Relaxed structures: I41md NbAs(101) on F-43m CdTe(110)

6 cells of NbAs(101) on 4 of CdTe(110), with [1-3-1] along [1-1-2]; the film is strained by −0.2% and −4.6% in the plane and +2.4% along its normal. The learned potential PET-MAD placed the film on the substrate, for up to three pairs of terminations. DFT then relaxed up to 6 Å on each side of the interface, with the rest of the substrate held and the rest of the film rigid, and the same atoms of each slab alone.

The interface (48 As, 40 Cd, 48 Nb and 40 Te atoms), relaxed in r2SCAN+rVV10:
176
Lattice="4.6152 6.5269 0 -13.8457 6.5269 0 0 0 50.4" pbc="T T F"
Te -9.233 5.041 7.431
Te -4.618 5.041 7.431
Te -0.002 5.041 7.431
Te -9.233 11.568 7.431
Cd -6.927 3.733 8.238
Cd -2.311 3.733 8.238
Cd 2.304 3.733 8.238
Cd -6.927 10.26 8.238
Cd -9.232 6.459 9.851
Cd -4.616 6.459 9.851
Cd -0.001 6.459 9.851
Cd -9.232 12.986 9.851
Te -2.31 1.579 9.98
Te -11.541 8.105 9.98
Te -6.926 8.105 9.98
Te -2.31 8.105 9.98
Cd -6.923 3.263 12.242
Cd -2.308 3.264 12.242
Cd 2.308 3.264 12.242
Te -9.23 4.895 12.242
Te -4.615 4.895 12.242
Te 0 4.895 12.242
Cd -6.923 9.79 12.242
Te -9.23 11.422 12.242
Cd 0 0 14.55
Te -2.308 1.632 14.55
Cd -9.23 6.527 14.55
Cd -4.615 6.527 14.55
Cd 0 6.527 14.55
Te -11.538 8.159 14.55
Te -6.923 8.159 14.55
Te -2.308 8.159 14.55
Cd -6.923 3.264 16.857
Cd -2.308 3.264 16.857
Cd 2.308 3.264 16.857
Te -9.23 4.895 16.857
Te -4.615 4.895 16.857
Te 0 4.895 16.857
Cd -6.923 9.79 16.857
Te -9.23 11.422 16.857
Cd 0 0 19.165
Te -2.308 1.632 19.165
Cd -9.23 6.527 19.165
Cd -4.615 6.527 19.165
Cd 0 6.527 19.165
Te -11.538 8.159 19.165
Te -6.923 8.159 19.165
Te -2.308 8.159 19.165
Cd -6.923 3.263 21.472
Cd -2.308 3.264 21.472
Cd 2.308 3.263 21.472
Te -9.23 4.895 21.472
Te -4.615 4.895 21.472
Te 0 4.895 21.472
Cd -6.923 9.79 21.472
Te -9.23 11.422 21.472
Cd 0 0 23.78
Te -2.308 1.632 23.78
Cd -9.23 6.527 23.78
Cd -4.615 6.527 23.78
Cd 0 6.527 23.78
Te -11.538 8.159 23.78
Te -6.923 8.159 23.78
Te -2.308 8.159 23.78
Cd -2.364 3.654 25.721
Te -9.173 4.43 25.71
Cd 2.307 3.446 26.002
Cd -6.637 3.21 26.1
Cd -7.125 9.817 26.091
Te -9.282 11.597 26.144
Te 0.007 5.053 26.164
Te -4.634 5.173 26.275
Te -11.04 7.716 27.561
Cd -8.806 6.014 27.919
Cd -6.211 5.852 28.82
Cd -8.319 12.354 28.82
Cd -0.427 5.718 28.911
Te -1.497 8.939 28.95
Te -7.583 9.137 28.997
Te -0.003 2.472 29.11
As 2.279 4.888 30.037
As -3.11 1.539 30.06
As -10.041 4.917 30.091
As -3.858 4.914 30.065
As -4.626 8.088 30.066
As -10.715 8.102 30.198
Nb -8.445 6.94 30.745
Nb -2.42 6.94 30.787
Nb 3.68 6.956 30.835
Nb -3.255 10.208 30.792
Nb -9.406 10.274 30.794
Nb -1.774 3.674 30.863
Nb -4.775 2.898 31.511
Nb 1.361 2.9 31.535
Nb -6.3 9.421 31.523
Nb -11.707 6.146 31.591
Nb -5.516 6.184 31.615
Nb 0.606 6.155 31.59
As -0.839 2.177 32.711
As -7.742 5.435 32.689
As -1.601 5.436 32.706
As -8.525 8.699 32.668
As -2.379 8.71 32.672
As -9.296 11.954 32.704
As -4.737 4.611 33.502
As 1.42 4.619 33.503
As -11.663 7.893 33.504
As -5.512 7.903 33.522
As 0.639 7.895 33.496
As -6.272 11.149 33.494
Nb -2.56 3.46 34.128
Nb -9.473 6.725 34.119
Nb -3.32 6.723 34.119
Nb 2.829 6.721 34.125
Nb -10.244 9.984 34.122
Nb -4.087 9.995 34.117
Nb 0.453 2.645 34.935
Nb -6.465 5.909 34.92
Nb -0.31 5.91 34.925
Nb -7.243 9.176 34.928
Nb -1.091 9.171 34.924
Nb -8.002 12.433 34.924
As -1.772 1.93 36.075
As -8.694 5.193 36.075
As -2.541 5.193 36.075
As 3.613 5.193 36.075
As -9.463 8.457 36.075
As -3.31 8.457 36.075
As -5.671 4.378 36.885
As 0.482 4.378 36.885
As -12.594 7.641 36.885
As -6.441 7.641 36.885
As -0.287 7.641 36.885
As -7.21 10.905 36.885
Nb -3.478 3.213 37.507
Nb -10.401 6.476 37.507
Nb -4.247 6.476 37.507
Nb 1.906 6.476 37.507
Nb -11.17 9.74 37.507
Nb -5.016 9.74 37.507
Nb -0.487 2.393 38.319
Nb -7.41 5.657 38.319
Nb -1.256 5.657 38.319
Nb -8.179 8.92 38.319
Nb -2.025 8.92 38.319
Nb -8.948 12.184 38.319
As -2.725 1.656 39.44
As -9.648 4.919 39.44
As -3.494 4.919 39.44
As 2.66 4.919 39.44
As -10.417 8.183 39.44
As -4.263 8.183 39.44
As 0.287 0.875 40.326
As -6.636 4.139 40.326
As -0.482 4.139 40.326
As -7.405 7.402 40.326
As -1.251 7.402 40.326
As -8.174 10.666 40.326
Nb -4.393 2.945 40.921
Nb 1.76 2.945 40.921
Nb -11.316 6.209 40.921
Nb -5.162 6.209 40.921
Nb 0.991 6.209 40.921
Nb -5.932 9.472 40.921
Nb -1.568 2.147 41.617
Nb -8.491 5.41 41.617
Nb -2.337 5.41 41.617
Nb 3.816 5.41 41.617
Nb -9.26 8.674 41.617
Nb -3.107 8.674 41.617
As -4.246 4.518 42.965
As 1.908 4.518 42.965
As -11.169 7.781 42.965
As -5.015 7.781 42.965
As 1.138 7.781 42.965
As -5.784 11.044 42.965

The strained slab of I41md NbAs(101) alone (48 As and 48 Nb atoms), relaxed in r2SCAN+rVV10:
96
Lattice="4.6152 6.5269 0 -13.8457 6.5269 0 0 0 25.92" pbc="T T F"
As -3.052 1.616 6.567
As -9.975 4.88 6.567
As -3.821 4.88 6.567
As 2.332 4.88 6.567
As -10.744 8.143 6.567
As -4.591 8.143 6.567
Nb -0.865 0.424 7.209
Nb -7.788 3.688 7.21
Nb -1.634 3.688 7.209
Nb -8.557 6.951 7.209
Nb -2.404 6.952 7.209
Nb -9.326 10.215 7.209
Nb -4.783 2.916 7.961
Nb 1.37 2.916 7.961
Nb -11.706 6.18 7.96
Nb -5.553 6.18 7.96
Nb 0.601 6.18 7.96
Nb -6.322 9.443 7.96
As -0.851 2.17 9.087
As -7.774 5.434 9.087
As -1.62 5.434 9.087
As -8.543 8.697 9.087
As -2.389 8.697 9.087
As -9.312 11.961 9.087
As -4.774 4.626 9.914
As 1.379 4.626 9.914
As -11.697 7.889 9.914
As -5.544 7.889 9.914
As 0.61 7.889 9.914
As -6.313 11.153 9.914
Nb -2.58 3.462 10.514
Nb -9.503 6.726 10.514
Nb -3.349 6.726 10.514
Nb 2.804 6.726 10.514
Nb -10.272 9.989 10.513
Nb -4.119 9.989 10.514
Nb 0.419 2.646 11.329
Nb -6.504 5.909 11.329
Nb -0.35 5.909 11.329
Nb -7.273 9.173 11.329
Nb -1.12 9.173 11.329
Nb -8.043 12.436 11.329
As -1.808 1.931 12.476
As -8.73 5.194 12.476
As -2.577 5.194 12.476
As 3.577 5.194 12.476
As -9.499 8.457 12.476
As -3.346 8.457 12.476
As -5.707 4.379 13.286
As 0.446 4.379 13.286
As -12.63 7.642 13.286
As -6.477 7.642 13.286
As -0.323 7.642 13.286
As -7.246 10.906 13.286
Nb -3.514 3.214 13.908
Nb -10.437 6.477 13.908
Nb -4.283 6.477 13.908
Nb 1.87 6.477 13.908
Nb -11.206 9.741 13.908
Nb -5.052 9.741 13.908
Nb -0.523 2.394 14.72
Nb -7.446 5.658 14.72
Nb -1.292 5.658 14.72
Nb -8.215 8.921 14.72
Nb -2.061 8.921 14.72
Nb -8.984 12.185 14.72
As -2.761 1.657 15.841
As -9.683 4.92 15.841
As -3.53 4.92 15.841
As 2.624 4.92 15.841
As -10.453 8.184 15.841
As -4.299 8.184 15.841
As 0.251 0.876 16.727
As -6.672 4.14 16.727
As -0.518 4.14 16.727
As -7.441 7.403 16.727
As -1.287 7.403 16.727
As -8.21 10.666 16.727
Nb -4.429 2.946 17.322
Nb 1.724 2.946 17.322
Nb -11.352 6.21 17.322
Nb -5.198 6.21 17.322
Nb 0.955 6.21 17.322
Nb -5.968 9.473 17.322
Nb -1.604 2.148 18.018
Nb -8.527 5.411 18.018
Nb -2.373 5.411 18.018
Nb 3.78 5.411 18.018
Nb -9.296 8.675 18.018
Nb -3.143 8.675 18.018
As -4.282 4.519 19.366
As 1.872 4.518 19.366
As -11.205 7.782 19.366
As -5.051 7.782 19.366
As 1.102 7.782 19.366
As -5.82 11.045 19.366

The interface (48 As, 40 Cd, 48 Nb and 40 Te atoms), relaxed in r2SCAN+rVV10:
176
Lattice="4.6152 6.5269 0 -13.8457 6.5269 0 0 0 50.4" pbc="T T F"
Te -9.233 5.041 7.55
Te -4.618 5.041 7.55
Te -0.002 5.041 7.55
Te -9.233 11.568 7.55
Cd -6.927 3.733 8.356
Cd -2.311 3.733 8.356
Cd 2.304 3.733 8.356
Cd -6.927 10.26 8.356
Cd -9.232 6.459 9.97
Cd -4.616 6.459 9.97
Cd -0.001 6.459 9.97
Cd -9.232 12.986 9.97
Te -2.31 1.579 10.098
Te -11.541 8.105 10.098
Te -6.926 8.105 10.098
Te -2.31 8.105 10.098
Cd -6.923 3.263 12.36
Cd -2.308 3.264 12.36
Cd 2.308 3.264 12.36
Te -9.23 4.895 12.36
Te -4.615 4.895 12.36
Te 0 4.895 12.36
Cd -6.923 9.79 12.36
Te -9.23 11.422 12.36
Cd 0 0 14.668
Te -2.308 1.632 14.668
Cd -9.23 6.527 14.668
Cd -4.615 6.527 14.668
Cd 0 6.527 14.668
Te -11.538 8.159 14.668
Te -6.923 8.159 14.668
Te -2.308 8.159 14.668
Cd -6.923 3.264 16.975
Cd -2.308 3.264 16.975
Cd 2.308 3.264 16.975
Te -9.23 4.895 16.975
Te -4.615 4.895 16.975
Te 0 4.895 16.975
Cd -6.923 9.79 16.975
Te -9.23 11.422 16.975
Cd 0 0 19.283
Te -2.308 1.632 19.283
Cd -9.23 6.527 19.283
Cd -4.615 6.527 19.283
Cd 0 6.527 19.283
Te -11.538 8.159 19.283
Te -6.923 8.159 19.283
Te -2.308 8.159 19.283
Cd -6.923 3.263 21.591
Cd -2.308 3.264 21.591
Cd 2.308 3.263 21.591
Te -9.23 4.895 21.591
Te -4.615 4.895 21.591
Te 0 4.895 21.591
Cd -6.923 9.79 21.591
Te -9.23 11.422 21.591
Cd 0 0 23.898
Te -2.308 1.632 23.898
Cd -9.23 6.527 23.898
Cd -4.615 6.527 23.898
Cd 0 6.527 23.898
Te -11.538 8.159 23.898
Te -6.923 8.159 23.898
Te -2.308 8.159 23.898
Cd -2.188 3.475 26.044
Cd -6.935 3.434 26.063
Te -9.337 4.799 26.083
Te -9.255 11.236 26.059
Cd 2.218 3.193 26.24
Te -4.585 4.914 26.231
Cd -6.961 9.617 26.332
Te 0.076 5.061 26.374
Te -2.325 1.655 28.236
Te -2.385 8.103 28.209
Cd -9.291 12.935 28.24
Cd -9.249 6.495 28.283
Te -11.618 8.021 28.421
Te -6.838 7.959 28.579
Cd -4.548 6.198 28.755
Cd -0.02 6.549 28.881
As -8.516 5.409 30.636
As -2.375 5.373 30.617
As -9.988 11.941 30.629
As -1.548 2.14 30.712
As -9.329 8.849 30.733
As -3.041 8.769 30.669
As -4.485 3.023 31.44
As -5.212 6.249 31.413
As 0.893 6.274 31.421
As 1.663 3.026 31.523
As -11.373 6.301 31.503
As -6.005 9.599 31.513
Nb -7.48 7.492 31.946
Nb -0.574 4.131 32.049
Nb -6.687 4.193 32.044
Nb 0.245 0.899 32.066
Nb -1.328 7.404 32.057
Nb -8.2 10.722 32.11
Nb -2.786 1.729 32.882
Nb -9.659 5.006 32.918
Nb -3.513 4.969 32.917
Nb 2.64 4.998 32.85
Nb -4.312 8.25 32.85
Nb -10.453 8.262 32.905
As -0.543 2.446 34.023
As -1.304 5.696 34.027
As -7.444 5.756 33.998
As -8.207 8.954 34.019
As -2.08 8.975 34.014
As -8.997 12.24 34.038
As -4.306 6.528 34.847
As 1.839 6.52 34.848
As -3.558 3.26 34.875
As -10.466 6.527 34.881
As -11.233 9.805 34.863
As -5.071 9.791 34.857
Nb -5.749 4.431 35.449
Nb -0.36 7.68 35.448
Nb 0.419 4.424 35.465
Nb -12.657 7.697 35.463
Nb -6.485 7.694 35.458
Nb -7.269 10.949 35.462
Nb -1.804 1.984 36.272
Nb -8.727 5.247 36.272
Nb -2.573 5.247 36.272
Nb 3.58 5.247 36.272
Nb -9.496 8.51 36.272
Nb -3.343 8.51 36.272
As 0.413 2.695 37.423
As -6.51 5.958 37.423
As -0.357 5.958 37.423
As -7.279 9.221 37.423
As -1.126 9.221 37.423
As -8.049 12.485 37.423
As -2.529 3.522 38.24
As -9.451 6.785 38.24
As -3.298 6.785 38.24
As 2.856 6.785 38.24
As -10.221 10.049 38.24
As -4.067 10.049 38.24
Nb -4.741 4.686 38.767
Nb 1.412 4.686 38.767
Nb -11.664 7.949 38.767
Nb -5.51 7.95 38.767
Nb 0.643 7.949 38.767
Nb -6.28 11.213 38.767
Nb -0.838 2.24 39.712
Nb -7.761 5.503 39.712
Nb -1.607 5.503 39.712
Nb -8.53 8.767 39.712
Nb -2.376 8.767 39.712
Nb -9.299 12.03 39.712
As -4.7 2.974 40.655
As 1.454 2.974 40.655
As -11.623 6.237 40.655
As -5.469 6.237 40.655
As 0.685 6.237 40.655
As -6.238 9.501 40.655
As -0.841 0.505 41.801
As -7.764 3.768 41.801
As -1.611 3.768 41.801
As -8.533 7.032 41.801
As -2.38 7.032 41.801
As -9.303 10.295 41.801
Nb -3.173 1.621 42.19
Nb -10.095 4.885 42.19
Nb -3.942 4.885 42.19
Nb 2.212 4.885 42.19
Nb -10.865 8.148 42.19
Nb -4.711 8.148 42.19
Nb 0.449 2.572 42.874
Nb -6.473 5.836 42.874
Nb -0.32 5.836 42.874
Nb -7.243 9.099 42.874
Nb -1.089 9.099 42.874
Nb -8.012 12.363 42.874

The strained slab of I41md NbAs(101) alone (48 As and 48 Nb atoms), relaxed in r2SCAN+rVV10:
96
Lattice="4.6152 6.5269 0 -13.8457 6.5269 0 0 0 25.6" pbc="T T F"
As -1.661 2.179 6.695
As -8.582 5.439 6.695
As -2.43 5.443 6.695
As 3.724 5.442 6.695
As -9.351 8.705 6.695
As -3.2 8.705 6.694
As -4.505 3.001 7.474
As 1.648 3.001 7.475
As -11.428 6.264 7.475
As -5.274 6.264 7.475
As 0.88 6.264 7.474
As -6.043 9.528 7.475
Nb 0.192 0.887 8.107
Nb -6.73 4.151 8.107
Nb -0.577 4.151 8.106
Nb -7.499 7.414 8.106
Nb -1.346 7.414 8.107
Nb -8.269 10.678 8.106
Nb -2.785 1.71 8.936
Nb -9.708 4.973 8.936
Nb -3.554 4.973 8.936
Nb 2.599 4.973 8.936
Nb -10.477 8.237 8.936
Nb -4.323 8.237 8.936
As -0.563 2.429 10.072
As -7.485 5.692 10.072
As -1.332 5.692 10.072
As -8.255 8.955 10.072
As -2.101 8.955 10.073
As -9.024 12.219 10.072
As -3.58 3.244 10.912
As -10.502 6.507 10.912
As -4.349 6.507 10.912
As 1.805 6.507 10.912
As -11.272 9.771 10.912
As -5.118 9.771 10.912
Nb -5.771 4.408 11.521
Nb 0.383 4.408 11.521
Nb -12.694 7.671 11.521
Nb -6.54 7.671 11.521
Nb -0.386 7.671 11.521
Nb -7.309 10.935 11.521
Nb -1.846 1.964 12.33
Nb -8.769 5.228 12.33
Nb -2.615 5.228 12.33
Nb 3.538 5.228 12.33
Nb -9.538 8.491 12.33
Nb -3.385 8.491 12.33
As 0.371 2.675 13.481
As -6.552 5.939 13.481
As -0.399 5.939 13.481
As -7.321 9.202 13.481
As -1.168 9.202 13.481
As -8.091 12.465 13.481
As -2.571 3.503 14.299
As -9.493 6.766 14.299
As -3.34 6.766 14.299
As 2.814 6.766 14.299
As -10.263 10.03 14.299
As -4.109 10.03 14.299
Nb -4.783 4.667 14.825
Nb 1.371 4.667 14.825
Nb -11.706 7.93 14.825
Nb -5.552 7.93 14.825
Nb 0.601 7.93 14.825
Nb -6.322 11.194 14.825
Nb -0.88 2.22 15.77
Nb -7.803 5.484 15.77
Nb -1.649 5.484 15.77
Nb -8.572 8.747 15.77
Nb -2.418 8.747 15.77
Nb -9.341 12.011 15.77
As -4.742 2.954 16.713
As 1.412 2.955 16.713
As -11.665 6.218 16.713
As -5.511 6.218 16.713
As 0.643 6.218 16.713
As -6.28 9.481 16.713
As -0.883 0.486 17.859
As -7.806 3.749 17.859
As -1.653 3.749 17.859
As -8.575 7.013 17.859
As -2.422 7.013 17.859
As -9.345 10.276 17.859
Nb -3.215 1.602 18.249
Nb -10.137 4.865 18.249
Nb -3.984 4.865 18.249
Nb 2.17 4.865 18.249
Nb -10.907 8.129 18.249
Nb -4.753 8.129 18.249
Nb 0.407 2.553 18.932
Nb -6.515 5.817 18.932
Nb -0.362 5.817 18.932
Nb -7.285 9.08 18.932
Nb -1.131 9.08 18.932
Nb -8.054 12.344 18.932
